Relaxed structures from a DFT study of P on O's site in HfO2 (P21/c)

They can include metastable forms and reference structures, such as a clean host or a free molecule. Learned potentials proposed many of the starting structures, and made any amorphous part.

A periodic cell (Hf48O95P, charge +1), relaxed in HSE06:
144
Lattice="-4.2463 10.3485 -5.2284 4.2463 10.3485 5.2284 11.134 -5.1742 -5.2284" pbc="T T T"
Hf 7.742 7.591 -8.985
O 6.308 6.374 -7.958
O 6.625 3.832 -7.76
O 6.746 9.056 -7.701
O 3.435 6.86 -7.05
O 8.514 1.709 -7.043
Hf 0.001 7.994 -6.75
Hf 5.143 7.968 -6.712
Hf 7.334 0.197 -6.323
Hf 7.162 5.184 -6.328
Hf 2.224 5.389 -6.319
Hf 2.207 10.558 -6.325
Hf 7.374 10.59 -6.318
O 9.039 4.328 -6.084
O 9.222 9.7 -6.15
O 9.062 -0.874 -6.024
O 3.923 4.265 -6.013
O 3.894 9.446 -6.033
O -1.198 9.487 -6.001
P 8.294 7.325 -5.798
O 0.649 6.51 -5.35
O 10.897 -3.827 -5.344
O 5.763 1.315 -5.347
O 10.898 1.324 -5.347
O 5.666 6.437 -5.296
O 10.995 6.493 -5.344
O 0.628 11.676 -5.337
O 5.759 11.719 -5.346
O 10.934 11.716 -5.329
O 6.216 3.812 -5.096
O 1.118 9.024 -5.114
O 6.139 9.114 -5.091
O 8.171 6.083 -4.559
O 2.943 11.245 -4.457
O 8.081 0.872 -4.43
O 2.928 6.036 -4.411
O 8.076 11.229 -4.437
O -2.203 11.214 -4.328
Hf 9.88 4.909 -4.16
Hf 9.801 10.159 -4.164
Hf 9.779 15.287 -4.163
Hf 9.786 -0.204 -4.139
Hf 4.637 4.964 -4.105
Hf -0.454 10.149 -4.128
Hf 4.628 10.156 -4.131
Hf 6.894 2.354 -3.686
Hf 12.043 2.361 -3.7
Hf 12.058 7.536 -3.689
Hf 1.765 7.554 -3.703
Hf 6.855 7.645 -3.713
Hf 1.801 12.743 -3.73
Hf 6.863 12.721 -3.723
Hf 12.033 12.71 -3.707
O 8.665 -1.729 -3.391
O 3.465 3.461 -3.376
O 8.602 3.503 -3.437
O -1.632 8.625 -3.424
O 3.476 8.641 -3.397
O 8.586 8.723 -3.371
O 3.512 13.818 -3.423
O 8.581 13.803 -3.425
O -1.626 13.71 -3.315
O 10.458 6.41 -2.758
O 10.458 1.238 -2.729
O 5.325 1.253 -2.725
O 0.202 6.441 -2.731
O 5.309 6.436 -2.707
O 0.218 11.643 -2.717
O 5.307 11.604 -2.725
O 10.448 11.576 -2.734
O 5.347 16.789 -2.732
O 5.814 -1.259 -2.506
O 0.682 3.928 -2.489
O 5.8 3.918 -2.498
O 10.936 3.91 -2.522
O 0.675 9.111 -2.506
O 5.796 9.086 -2.493
O 10.942 9.067 -2.509
O 0.778 14.346 -2.543
O 5.813 14.269 -2.504
O 7.673 6.839 -1.901
O 2.508 1.704 -1.785
O 7.653 1.707 -1.83
O 12.731 1.794 -1.798
O 2.508 6.883 -1.796
O 12.773 6.888 -1.817
O 7.619 12.017 -1.843
O 2.52 12.08 -1.82
O 2.537 17.252 -1.821
Hf -0.895 2.803 -1.538
Hf 4.226 2.797 -1.513
Hf 9.357 2.812 -1.531
Hf -0.904 7.97 -1.548
Hf 4.232 7.953 -1.516
Hf 9.355 7.977 -1.541
Hf 9.291 13.083 -1.54
Hf -0.638 13.209 -1.485
Hf 4.246 13.159 -1.524
Hf 1.329 0.208 -1.066
Hf 1.333 5.393 -1.085
Hf 6.463 5.397 -1.099
Hf 11.582 5.393 -1.094
Hf 6.444 10.545 -1.074
Hf 1.388 10.554 -1.097
Hf 1.377 15.79 -1.082
O 8.169 4.29 -0.797
O 13.312 4.32 -0.816
O 8.154 9.434 -0.77
O 3.077 9.472 -0.798
O 3.071 14.663 -0.804
O 3.025 4.269 -0.747
O 4.873 6.482 -0.095
O 10.025 6.512 -0.125
O 4.89 11.671 -0.11
O 0.237 3.837 0.12
O 5.359 3.841 0.105
O 10.494 3.867 0.098
O 0.241 9 0.097
O 5.373 9.001 0.118
O 10.501 9.018 0.113
O 0.306 14.206 0.118
O 5.374 14.182 0.117
O 0.236 19.381 0.119
O 2.059 6.005 0.84
O 7.222 6.083 0.771
O 12.342 6.06 0.786
O 2.107 11.206 0.812
O 7.212 11.236 0.792
O 2.104 16.405 0.803
Hf 3.785 4.945 1.108
Hf 8.927 4.977 1.078
Hf 3.811 10.131 1.099
Hf 8.917 10.122 1.086
Hf 3.815 15.309 1.084
Hf 6.022 7.549 1.528
Hf 11.167 7.55 1.532
Hf 6.018 12.712 1.539
O 2.628 8.618 1.795
O 7.727 8.658 1.84
O 2.629 13.809 1.811
O 4.444 6.454 2.508
O 4.45 11.606 2.51
O 4.932 9.105 2.74
Hf 3.359 7.981 3.696

A periodic cell (Hf48O95P, charge -1), relaxed in HSE06:
144
Lattice="-4.2463 10.3485 -5.2284 4.2463 10.3485 5.2284 11.134 -5.1742 -5.2284" pbc="T T T"
Hf 7.792 7.596 -8.904
O 6.156 6.371 -7.992
O 6.618 9.212 -7.809
O 6.636 3.847 -7.726
O 8.515 1.71 -7.026
O 3.406 6.88 -7.034
Hf 5.049 2.744 -6.757
Hf 5.196 7.938 -6.763
Hf -0.006 7.99 -6.749
P 8.178 7.349 -6.375
Hf 7.329 0.195 -6.32
Hf 2.221 5.393 -6.318
Hf 2.227 10.535 -6.302
Hf 7.4 10.559 -6.336
Hf 7.18 5.184 -6.228
O 9.317 9.802 -6.148
O 9.06 -0.873 -6.038
O 3.906 4.271 -6.022
O 9.011 4.283 -6.012
O 3.925 9.441 -6.039
O -1.201 9.482 -6.002
O 5.746 1.288 -5.351
O 5.785 11.675 -5.354
O 10.885 -3.833 -5.344
O 10.889 1.337 -5.342
O 5.617 6.421 -5.303
O 0.639 6.514 -5.345
O 10.961 6.514 -5.319
O 0.637 11.674 -5.327
O 10.952 11.746 -5.313
O 6.149 3.741 -5.071
O 1.112 9.019 -5.104
O 6.202 9.049 -5.117
O 8.035 0.828 -4.41
O 2.903 6.009 -4.392
O -2.19 11.224 -4.359
O 2.953 11.21 -4.425
O 8.066 11.187 -4.409
Hf 9.816 10.161 -4.163
Hf 9.786 -0.197 -4.148
Hf 4.638 4.957 -4.096
Hf 9.742 4.953 -4.127
O 7.866 5.711 -4.138
Hf 4.674 10.11 -4.149
Hf -0.458 10.154 -4.123
Hf 9.777 15.299 -4.147
Hf 6.958 7.503 -3.802
Hf 6.893 2.337 -3.67
Hf 12.018 2.395 -3.704
Hf 1.764 7.546 -3.692
Hf 12.041 7.538 -3.688
Hf 1.798 12.73 -3.721
Hf 6.872 12.708 -3.722
Hf 12.03 12.728 -3.687
O 8.657 8.616 -3.473
O 8.627 -1.742 -3.428
O 8.67 3.332 -3.445
O 3.472 3.435 -3.387
O -1.639 8.646 -3.396
O 3.479 8.625 -3.414
O -1.555 13.765 -3.43
O 3.522 13.794 -3.443
O 8.594 13.78 -3.431
O 5.319 1.237 -2.715
O 10.465 1.292 -2.733
O 0.196 6.437 -2.719
O 5.309 6.427 -2.713
O 10.436 6.437 -2.736
O 0.217 11.64 -2.709
O 5.308 11.598 -2.736
O 10.449 11.588 -2.728
O 5.323 16.778 -2.728
O 5.804 -1.264 -2.498
O 0.686 3.925 -2.493
O 5.797 3.905 -2.485
O 10.916 3.949 -2.517
O 0.67 9.112 -2.495
O 5.806 9.084 -2.52
O 10.947 9.085 -2.506
O 5.811 14.267 -2.506
O 0.791 14.352 -2.547
O 2.505 1.711 -1.783
O 7.631 1.712 -1.781
O 12.72 1.813 -1.787
O 2.506 6.901 -1.795
O 12.763 6.895 -1.807
O 7.616 6.953 -1.804
O 7.604 12.038 -1.828
O 2.512 12.087 -1.805
O 2.527 17.257 -1.819
Hf -0.886 2.804 -1.519
Hf 4.232 2.797 -1.508
Hf 9.372 2.782 -1.534
Hf -0.901 7.984 -1.517
Hf 4.252 7.963 -1.543
Hf 9.351 7.977 -1.542
Hf -0.698 13.228 -1.497
Hf 4.242 13.155 -1.529
Hf 1.319 0.222 -1.057
Hf 1.333 5.392 -1.076
Hf 6.477 5.406 -1.12
Hf 11.573 5.395 -1.096
Hf 6.439 10.536 -1.099
Hf 1.354 10.562 -1.071
Hf 1.362 15.785 -1.079
O 3.059 4.318 -0.799
O 8.197 4.323 -0.841
O 13.309 4.329 -0.825
O 3.071 9.479 -0.805
O 8.18 9.488 -0.817
O 3.075 14.674 -0.811
O 4.893 6.504 -0.109
O 10.003 6.506 -0.125
O 4.887 11.672 -0.12
O 5.374 3.84 0.099
O 10.491 3.84 0.101
O 0.246 3.854 0.11
O 0.223 9.022 0.103
O 5.377 9.008 0.11
O 10.485 9.001 0.11
O 0.318 14.21 0.124
O 5.364 14.176 0.117
O 0.238 19.393 0.129
O 2.063 6.038 0.831
O 7.203 6.046 0.794
O 12.298 6.024 0.798
O 2.105 11.216 0.817
O 7.195 11.214 0.8
O 2.104 16.413 0.813
Hf 3.808 4.972 1.087
Hf 8.926 4.97 1.071
Hf 3.808 10.132 1.089
Hf 8.917 10.129 1.079
Hf 3.807 15.306 1.09
Hf 6.023 7.547 1.522
Hf 11.161 7.545 1.539
Hf 6.017 12.709 1.535
O 2.624 8.634 1.8
O 7.735 8.64 1.816
O 2.629 13.804 1.81
O 4.442 6.466 2.508
O 4.448 11.607 2.506
O 4.934 9.109 2.736
Hf 3.353 7.992 3.701

A periodic cell (Hf48O95P, charge +1), relaxed in DD-r2SCAN (22% exact exchange):
144
Lattice="-4.2408 10.328 -5.2028 4.2408 10.328 5.2028 11.0645 -5.164 -5.2028" pbc="T T T"
Hf 7.677 7.578 -8.942
O 6.241 6.365 -7.914
O 6.575 3.829 -7.727
O 6.696 9.042 -7.666
O 8.437 1.727 -6.991
O 3.382 6.867 -6.998
Hf -0.018 7.976 -6.714
Hf 5.097 7.95 -6.679
Hf 7.279 0.196 -6.292
Hf 7.109 5.174 -6.302
Hf 2.192 5.376 -6.287
Hf 2.175 10.535 -6.294
Hf 7.319 10.566 -6.285
O 8.987 4.334 -6.068
O 9.172 9.694 -6.132
O 9.014 -0.851 -6.011
O 3.9 4.277 -6
O 3.87 9.449 -6.021
O -1.196 9.489 -5.987
P 8.237 7.304 -5.777
O 10.821 -3.817 -5.312
O 5.713 1.316 -5.314
O 10.822 1.326 -5.314
O 5.618 6.429 -5.265
O 0.623 6.501 -5.317
O 10.923 6.483 -5.313
O 0.603 11.657 -5.306
O 5.708 11.698 -5.313
O 10.859 11.696 -5.297
O 6.176 3.804 -5.074
O 1.103 9.006 -5.092
O 6.098 9.098 -5.069
O 8.117 6.074 -4.535
O 8.016 0.855 -4.389
O 2.886 6.005 -4.37
O 2.899 11.202 -4.414
O 8.012 11.19 -4.401
O -2.218 11.175 -4.291
Hf 9.728 -0.2 -4.116
Hf 9.823 4.906 -4.14
Hf 4.602 4.958 -4.083
Hf -0.463 10.133 -4.107
Hf 4.596 10.14 -4.108
Hf 9.743 10.143 -4.142
Hf 9.72 15.261 -4.142
Hf 6.847 2.355 -3.667
Hf 11.971 2.361 -3.681
Hf 1.745 7.544 -3.684
Hf 11.988 7.525 -3.67
Hf 6.809 7.633 -3.695
Hf 1.781 12.722 -3.712
Hf 6.817 12.7 -3.704
Hf 11.962 12.69 -3.689
O 8.625 -1.744 -3.392
O 3.453 3.434 -3.377
O 8.558 3.488 -3.432
O -1.62 8.59 -3.424
O 3.463 8.604 -3.397
O 8.543 8.697 -3.361
O 3.5 13.772 -3.422
O 8.543 13.758 -3.425
O -1.62 13.672 -3.311
O 10.392 1.236 -2.709
O 5.284 1.251 -2.706
O 0.186 6.427 -2.71
O 5.271 6.423 -2.689
O 10.391 6.399 -2.739
O 0.206 11.618 -2.701
O 5.267 11.581 -2.705
O 10.382 11.554 -2.714
O 5.305 16.756 -2.712
O 5.784 -1.253 -2.498
O 0.677 3.923 -2.481
O 5.769 3.914 -2.488
O 10.881 3.906 -2.514
O 0.67 9.096 -2.496
O 5.765 9.073 -2.482
O 10.887 9.054 -2.501
O 5.783 14.244 -2.495
O 0.773 14.321 -2.535
O 7.62 6.839 -1.878
O 2.474 1.723 -1.757
O 7.596 1.725 -1.803
O 12.648 1.81 -1.77
O 2.475 6.893 -1.767
O 12.689 6.898 -1.788
O 7.564 12.013 -1.816
O 2.486 12.081 -1.789
O 2.503 17.241 -1.791
Hf -0.893 2.796 -1.529
Hf 4.201 2.789 -1.505
Hf 9.309 2.805 -1.522
Hf 4.207 7.937 -1.506
Hf -0.903 7.952 -1.539
Hf 9.306 7.961 -1.532
Hf 4.222 13.131 -1.514
Hf 9.244 13.056 -1.531
Hf -0.635 13.183 -1.48
Hf 1.318 0.205 -1.061
Hf 1.32 5.381 -1.079
Hf 6.425 5.384 -1.091
Hf 11.52 5.381 -1.089
Hf 1.376 10.531 -1.092
Hf 6.407 10.523 -1.067
Hf 1.365 15.757 -1.075
O 3.021 4.283 -0.76
O 8.138 4.299 -0.805
O 13.259 4.334 -0.83
O 8.122 9.433 -0.777
O 3.076 9.479 -0.813
O 3.069 14.657 -0.816
O 4.842 6.472 -0.088
O 9.968 6.502 -0.118
O 4.858 11.652 -0.102
O 0.242 3.829 0.114
O 5.338 3.833 0.101
O 10.45 3.858 0.093
O 0.246 8.983 0.092
O 5.353 8.981 0.116
O 10.456 8.999 0.109
O 0.31 14.177 0.115
O 5.354 14.153 0.113
O 0.241 19.341 0.114
O 12.268 6.029 0.8
O 7.176 6.054 0.786
O 2.083 11.162 0.83
O 7.164 11.196 0.808
O 2.08 16.351 0.819
O 2.034 5.974 0.855
Hf 3.769 4.941 1.105
Hf 8.888 4.971 1.075
Hf 3.797 10.115 1.096
Hf 8.877 10.106 1.084
Hf 3.801 15.284 1.08
Hf 5.994 7.538 1.523
Hf 11.114 7.539 1.525
Hf 5.989 12.692 1.533
O 2.635 8.579 1.768
O 7.707 8.623 1.818
O 2.637 13.761 1.784
O 4.423 6.44 2.502
O 4.429 11.581 2.504
O 4.921 9.089 2.723
Hf 3.353 7.962 3.68

A periodic cell (Hf48O95P, charge -1), relaxed in DD-r2SCAN (22% exact exchange):
144
Lattice="-4.2408 10.328 -5.2028 4.2408 10.328 5.2028 11.0645 -5.164 -5.2028" pbc="T T T"
Hf 7.729 7.583 -8.86
O 6.096 6.357 -7.943
O 6.568 9.194 -7.771
O 6.587 3.844 -7.692
O 8.439 1.727 -6.973
O 3.355 6.889 -6.981
Hf 5.008 2.738 -6.721
Hf 5.147 7.925 -6.728
Hf -0.023 7.973 -6.714
Hf 7.274 0.194 -6.287
Hf 2.19 5.381 -6.286
P 8.127 7.333 -6.341
Hf 2.195 10.516 -6.272
Hf 7.345 10.536 -6.304
Hf 7.125 5.179 -6.2
O 9.263 9.794 -6.131
O 9.013 -0.848 -6.024
O 3.884 4.284 -6.009
O 8.956 4.291 -5.991
O 3.899 9.445 -6.027
O -1.2 9.483 -5.988
O 10.811 -3.822 -5.309
O 5.698 1.291 -5.318
O 10.815 1.339 -5.308
O 5.571 6.417 -5.271
O 0.615 6.506 -5.311
O 10.89 6.503 -5.286
O 0.613 11.656 -5.296
O 5.735 11.655 -5.321
O 10.877 11.725 -5.28
O 1.097 9.002 -5.082
O 6.159 9.035 -5.094
O 6.109 3.735 -5.05
O 7.969 0.808 -4.368
O 2.863 5.981 -4.352
O 8.003 11.148 -4.372
O 2.911 11.171 -4.386
O -2.202 11.187 -4.325
Hf 9.728 -0.191 -4.125
Hf 4.604 4.951 -4.073
Hf 9.681 4.952 -4.105
O 7.804 5.696 -4.097
Hf -0.466 10.139 -4.101
Hf 4.641 10.097 -4.127
Hf 9.758 10.145 -4.141
Hf 9.719 15.274 -4.125
Hf 6.909 7.496 -3.778
Hf 6.848 2.34 -3.652
Hf 11.947 2.396 -3.684
Hf 1.743 7.538 -3.672
Hf 11.971 7.528 -3.668
Hf 1.779 12.711 -3.704
Hf 6.828 12.687 -3.704
Hf 11.959 12.708 -3.668
O 8.614 8.59 -3.462
O 8.588 -1.756 -3.43
O 8.63 3.313 -3.443
O 3.459 3.41 -3.388
O -1.628 8.614 -3.393
O 3.466 8.591 -3.413
O -1.545 13.724 -3.428
O 3.511 13.749 -3.442
O 8.557 13.735 -3.431
O 5.279 1.236 -2.696
O 10.402 1.287 -2.713
O 0.181 6.424 -2.698
O 5.27 6.415 -2.693
O 10.372 6.426 -2.716
O 0.207 11.615 -2.692
O 5.269 11.574 -2.716
O 10.384 11.565 -2.708
O 5.283 16.744 -2.708
O 5.774 -1.257 -2.49
O 0.682 3.921 -2.484
O 5.766 3.901 -2.477
O 10.861 3.946 -2.509
O 0.666 9.097 -2.485
O 5.779 9.068 -2.512
O 10.892 9.073 -2.498
O 5.783 14.243 -2.498
O 0.787 14.327 -2.539
O 2.474 1.73 -1.757
O 7.574 1.732 -1.754
O 12.639 1.83 -1.757
O 2.475 6.91 -1.767
O 12.682 6.904 -1.778
O 7.561 6.96 -1.775
O 7.548 12.037 -1.8
O 2.481 12.086 -1.777
O 2.497 17.244 -1.791
Hf -0.884 2.798 -1.509
Hf 4.208 2.791 -1.499
Hf 9.324 2.776 -1.525
Hf 4.229 7.946 -1.533
Hf -0.9 7.968 -1.506
Hf 9.303 7.962 -1.531
Hf 4.219 13.127 -1.52
Hf -0.692 13.199 -1.49
Hf 1.309 0.221 -1.052
Hf 1.322 5.381 -1.069
Hf 6.442 5.393 -1.114
Hf 11.512 5.383 -1.09
Hf 1.344 10.539 -1.064
Hf 6.404 10.514 -1.093
Hf 1.352 15.753 -1.073
O 8.169 4.336 -0.852
O 3.055 4.331 -0.811
O 13.257 4.344 -0.838
O 3.069 9.483 -0.816
O 8.152 9.491 -0.826
O 3.071 14.666 -0.822
O 4.863 6.495 -0.102
O 9.949 6.498 -0.117
O 4.857 11.653 -0.112
O 0.252 3.847 0.106
O 5.355 3.834 0.094
O 10.447 3.832 0.097
O 0.228 9.005 0.1
O 5.357 8.99 0.106
O 10.44 8.984 0.106
O 5.346 14.149 0.112
O 0.323 14.181 0.12
O 0.243 19.353 0.125
O 2.042 6.01 0.846
O 7.158 6.016 0.808
O 12.226 5.993 0.814
O 2.085 11.175 0.833
O 7.148 11.175 0.814
O 2.083 16.363 0.828
Hf 3.793 4.968 1.084
Hf 8.888 4.965 1.069
Hf 3.795 10.116 1.087
Hf 8.878 10.114 1.077
Hf 3.793 15.282 1.087
Hf 5.998 7.537 1.515
Hf 11.109 7.535 1.531
Hf 5.989 12.689 1.528
O 2.63 8.597 1.776
O 7.717 8.605 1.792
O 2.637 13.759 1.786
O 4.423 6.453 2.502
O 4.428 11.584 2.501
O 4.924 9.093 2.719
Hf 3.348 7.974 3.686

A periodic cell (Hf48O95P, charge +1), relaxed in r2SCAN:
144
Lattice="-4.2421 10.3633 -5.2226 4.2421 10.3633 5.2226 11.0983 -5.1817 -5.2226" pbc="T T T"
Hf 7.707 7.6 -8.976
O 6.267 6.386 -7.945
O 6.608 3.841 -7.756
O 6.726 9.074 -7.693
O 8.47 1.732 -7.016
O 3.402 6.891 -7.022
Hf -0.006 8.009 -6.738
Hf 5.121 7.982 -6.703
Hf 7.304 0.201 -6.318
Hf 7.133 5.196 -6.325
Hf 2.205 5.4 -6.312
Hf 2.189 10.577 -6.319
Hf 7.343 10.608 -6.311
O 9.195 9.724 -6.157
O 9.016 4.349 -6.095
O 9.043 -0.854 -6.036
O 3.916 4.292 -6.025
O -1.191 9.521 -6.013
O 3.887 9.482 -6.046
P 8.267 7.333 -5.797
O 10.851 -3.829 -5.335
O 5.732 1.322 -5.337
O 10.852 1.33 -5.337
O 0.629 6.524 -5.34
O 5.632 6.454 -5.287
O 10.953 6.503 -5.335
O 0.609 11.697 -5.329
O 5.725 11.74 -5.335
O 10.888 11.736 -5.321
O 6.201 3.817 -5.091
O 1.117 9.036 -5.11
O 6.125 9.131 -5.086
O 8.141 6.087 -4.544
O 8.044 0.857 -4.404
O 2.9 6.025 -4.384
O 2.915 11.241 -4.43
O 8.039 11.231 -4.417
O -2.213 11.215 -4.307
Hf 9.855 4.916 -4.153
Hf 9.773 10.173 -4.156
Hf 9.751 15.308 -4.156
Hf 9.758 -0.206 -4.13
Hf 4.622 4.972 -4.096
Hf -0.457 10.164 -4.121
Hf 4.614 10.17 -4.121
Hf 6.868 2.358 -3.683
Hf 12.004 2.364 -3.697
Hf 12.02 7.546 -3.686
Hf 1.752 7.565 -3.7
Hf 6.829 7.656 -3.71
Hf 6.837 12.739 -3.72
Hf 11.994 12.728 -3.705
Hf 1.788 12.761 -3.727
O 8.648 -1.75 -3.407
O 3.465 3.446 -3.393
O 8.583 3.498 -3.448
O -1.62 8.618 -3.44
O 3.475 8.633 -3.413
O 8.565 8.728 -3.374
O 3.511 13.819 -3.437
O 8.566 13.806 -3.44
O -1.619 13.721 -3.326
O 10.416 6.42 -2.751
O 10.417 1.239 -2.721
O 5.298 1.255 -2.719
O 0.187 6.448 -2.723
O 5.283 6.445 -2.7
O 5.28 11.62 -2.717
O 10.407 11.593 -2.728
O 0.206 11.657 -2.712
O 5.317 16.812 -2.724
O 5.805 -1.257 -2.505
O 0.687 3.938 -2.489
O 5.79 3.928 -2.496
O 10.914 3.92 -2.52
O 0.679 9.128 -2.504
O 5.785 9.104 -2.49
O 10.92 9.086 -2.508
O 5.804 14.294 -2.503
O 0.782 14.371 -2.542
O 7.642 6.864 -1.881
O 2.485 1.729 -1.762
O 7.618 1.731 -1.808
O 12.684 1.816 -1.776
O 2.486 6.916 -1.772
O 12.724 6.921 -1.793
O 2.497 12.121 -1.795
O 7.586 12.054 -1.821
O 2.514 17.299 -1.795
Hf -0.891 2.811 -1.533
Hf 4.215 2.804 -1.509
Hf 9.334 2.82 -1.526
Hf -0.901 7.984 -1.543
Hf 4.222 7.967 -1.51
Hf 9.332 7.993 -1.535
Hf 9.268 13.107 -1.535
Hf -0.635 13.227 -1.484
Hf 4.236 13.181 -1.518
Hf 1.321 0.211 -1.067
Hf 1.324 5.404 -1.085
Hf 6.441 5.407 -1.097
Hf 11.547 5.404 -1.095
Hf 1.381 10.572 -1.099
Hf 6.422 10.563 -1.073
Hf 1.367 15.814 -1.082
O 3.028 4.298 -0.765
O 8.157 4.315 -0.811
O 13.289 4.349 -0.835
O 3.083 9.51 -0.818
O 8.141 9.466 -0.782
O 3.074 14.706 -0.822
O 4.851 6.495 -0.09
O 9.988 6.525 -0.12
O 4.866 11.692 -0.105
O 0.246 3.842 0.117
O 5.354 3.845 0.104
O 10.478 3.871 0.096
O 0.251 9.013 0.094
O 5.369 9.011 0.118
O 10.483 9.03 0.111
O 0.312 14.224 0.117
O 5.369 14.201 0.115
O 0.245 19.407 0.116
O 7.193 6.074 0.792
O 12.298 6.051 0.805
O 2.089 11.2 0.835
O 7.18 11.234 0.814
O 2.084 16.406 0.824
O 2.04 5.995 0.86
Hf 3.777 4.953 1.111
Hf 8.908 4.983 1.081
Hf 3.806 10.145 1.101
Hf 8.897 10.136 1.09
Hf 3.809 15.331 1.086
Hf 6.004 7.558 1.527
Hf 11.135 7.56 1.529
Hf 5.999 12.731 1.537
O 2.636 8.61 1.772
O 7.72 8.652 1.822
O 2.638 13.808 1.789
O 4.425 6.462 2.509
O 4.432 11.621 2.511
O 4.932 9.122 2.734
Hf 3.358 7.995 3.695

A periodic cell (Hf48O95P, charge -1), relaxed in r2SCAN:
144
Lattice="-4.2421 10.3633 -5.2226 4.2421 10.3633 5.2226 11.0983 -5.1817 -5.2226" pbc="T T T"
Hf 7.762 7.603 -8.894
O 6.116 6.376 -7.975
O 6.603 9.228 -7.796
O 6.619 3.856 -7.722
O 8.472 1.73 -7
O 3.377 6.912 -7.006
Hf 5.175 7.955 -6.751
Hf 5.032 2.751 -6.746
Hf -0.01 8.005 -6.738
P 8.16 7.348 -6.371
Hf 7.3 0.199 -6.314
Hf 2.205 5.405 -6.311
Hf 2.21 10.556 -6.296
Hf 7.368 10.584 -6.329
Hf 7.145 5.199 -6.227
O 9.282 9.822 -6.151
O 3.919 9.477 -6.051
O 9.041 -0.853 -6.048
O 3.903 4.3 -6.034
O 8.983 4.304 -6.015
O -1.194 9.515 -6.013
O 10.841 -3.835 -5.331
O 5.717 1.296 -5.341
O 10.844 1.344 -5.331
O 5.588 6.441 -5.29
O 0.621 6.529 -5.334
O 10.918 6.525 -5.308
O 0.62 11.696 -5.318
O 5.752 11.697 -5.343
O 10.905 11.765 -5.305
O 6.135 3.747 -5.065
O 1.112 9.032 -5.099
O 6.19 9.065 -5.113
O 7.998 0.811 -4.383
O 2.879 6.001 -4.366
O 2.928 11.209 -4.4
O 8.029 11.19 -4.386
O -2.197 11.226 -4.341
Hf 9.786 10.175 -4.156
Hf 9.76 -0.196 -4.139
Hf 4.624 4.964 -4.086
Hf 9.711 4.964 -4.118
O 7.835 5.72 -4.112
Hf 4.66 10.126 -4.141
Hf -0.458 10.169 -4.116
Hf 9.749 15.32 -4.141
Hf 6.931 7.518 -3.792
Hf 6.868 2.341 -3.667
Hf 11.98 2.4 -3.702
Hf 12.003 7.55 -3.684
Hf 1.751 7.558 -3.687
Hf 1.786 12.749 -3.719
Hf 6.846 12.728 -3.718
Hf 11.991 12.746 -3.685
O 8.651 3.325 -3.456
O 8.637 8.619 -3.478
O 3.522 13.797 -3.456
O 8.614 -1.762 -3.443
O 3.471 3.422 -3.403
O -1.629 8.643 -3.409
O 3.478 8.619 -3.428
O -1.547 13.773 -3.443
O 8.579 13.783 -3.445
O 5.293 1.239 -2.708
O 10.426 1.293 -2.725
O 0.182 6.445 -2.711
O 5.283 6.437 -2.705
O 10.396 6.448 -2.729
O 5.282 11.613 -2.728
O 10.408 11.604 -2.721
O 0.207 11.654 -2.703
O 5.297 16.801 -2.72
O 5.796 -1.261 -2.497
O 0.691 3.935 -2.491
O 5.787 3.915 -2.483
O 10.893 3.96 -2.517
O 0.675 9.129 -2.493
O 5.8 9.1 -2.519
O 10.925 9.104 -2.505
O 5.803 14.292 -2.505
O 0.795 14.378 -2.547
O 2.485 1.736 -1.762
O 7.597 1.738 -1.758
O 12.675 1.837 -1.764
O 2.486 6.933 -1.772
O 12.716 6.927 -1.784
O 7.583 6.983 -1.78
O 2.492 12.127 -1.782
O 7.57 12.079 -1.804
O 2.507 17.303 -1.796
Hf -0.881 2.812 -1.512
Hf 4.222 2.805 -1.503
Hf 9.348 2.792 -1.529
Hf -0.899 8.001 -1.51
Hf 4.242 7.978 -1.537
Hf 9.329 7.994 -1.534
Hf -0.693 13.246 -1.495
Hf 4.232 13.177 -1.523
Hf 1.312 0.227 -1.059
Hf 1.325 5.404 -1.075
Hf 6.457 5.416 -1.119
Hf 11.539 5.407 -1.096
Hf 1.347 10.58 -1.07
Hf 6.418 10.555 -1.098
Hf 1.354 15.811 -1.079
O 8.186 4.351 -0.856
O 3.061 4.345 -0.816
O 13.286 4.359 -0.844
O 3.075 9.516 -0.822
O 8.17 9.524 -0.832
O 3.077 14.716 -0.827
O 4.871 6.517 -0.104
O 9.968 6.521 -0.119
O 4.865 11.694 -0.114
O 5.371 3.846 0.097
O 10.474 3.846 0.099
O 0.256 3.859 0.11
O 0.233 9.035 0.102
O 5.373 9.02 0.107
O 10.467 9.014 0.109
O 0.324 14.229 0.122
O 5.361 14.197 0.115
O 0.248 19.419 0.126
O 2.048 6.032 0.85
O 7.175 6.037 0.814
O 12.255 6.015 0.817
O 2.09 11.215 0.838
O 7.165 11.212 0.82
O 2.088 16.418 0.832
Hf 3.802 4.981 1.089
Hf 8.909 4.978 1.075
Hf 3.804 10.147 1.092
Hf 8.899 10.144 1.083
Hf 3.802 15.329 1.093
Hf 6.007 7.558 1.52
Hf 11.132 7.557 1.536
Hf 6 12.728 1.533
O 2.632 8.629 1.78
O 7.73 8.634 1.796
O 2.637 13.807 1.791
O 4.424 6.475 2.51
O 4.431 11.623 2.509
O 4.936 9.126 2.73
Hf 3.353 8.008 3.701
